Tetragonal Fr2NbSeBr5 from first principles

The starting structure is a guess, made by putting other elements into another crystal's structure, with its cell estimated from like compounds, by learned potentials and a fit to DFT's volumes.

Structure relaxed by HSE06 in our DFT code. Also run on that structure: r2SCAN+SOC (our DFT code). Relaxed separately: r2SCAN (our DFT code).

Computing times, on virtual CPUs of a shared AMD EPYC server
Method | k-points | One run
HSE06 (our DFT code) | 5×5×5 | 49 s on 8 CPUs
HSE06 (VASP) | 2×2×2 | not given
r2SCAN (our DFT code) | 5×5×5 | 90 s on 1 CPU
r2SCAN+SOC (our DFT code) | 5×5×5 | 94 s on 2 CPUs
TM (VASP) | 5×5×5 | not given
HSE12 (our DFT code) | 3×3×3 | 66 s on 2 CPUs
One run is the wall time to compute the 9-atom cell from scratch, at fixed geometry with those k-points, plus any analysis of its bands, orbitals and charges, which differs between methods. Semilocal runs correct the energies, forces and stresses of HSE06 (VASP) for a coarse k-mesh, and a single run's time leaves them out.

The formation energy's elemental references include the Br2 molecule.

The crystal is tetragonal (I4mm). Its primitive cell in extended XYZ format, in Å:
9
Lattice="-3.9129 3.9129 5.673 3.9129 -3.9129 5.673 3.9129 3.9129 -5.673" pbc="T T T"
Se 0 0 0.255
Br 0 0 5.337
Br 1.811 1.811 2.832
Br -1.811 1.811 2.832
Br 2.102 2.102 -2.841
Br 1.811 -1.811 2.832
Nb 0 0 2.559
Fr 3.913 0 5.65
Fr 0 3.913 5.65

Nb has 5 Br at 2.58 to 2.78 and 1 Se at 2.30 Å.

Band gap (eV): HSE06 gives 2.40, r2SCAN gives 1.59, r2SCAN+SOC gives 1.58
Formation energy (eV/atom): HSE06 gives −1.448, r2SCAN gives −1.593
Volume per atom (Å³): HSE06 gives 38.60, r2SCAN gives 37.07
Harmonic-mean electron mass (m_e): r2SCAN gives 1.724, r2SCAN+SOC gives 1.826
Harmonic-mean hole mass (m_e): r2SCAN+SOC gives 1.98

In HSE06 the gap is indirect; the valence edge is mainly Br p and Se p; the conduction edge is mainly Nb d.

At 0 K, PBEsol in our DFT code finds no imaginary vibration at the zone centre, though the machine-learned potential PET-MAD-S 1.6+D3(BJ) finds a vibration that is very soft or unstable.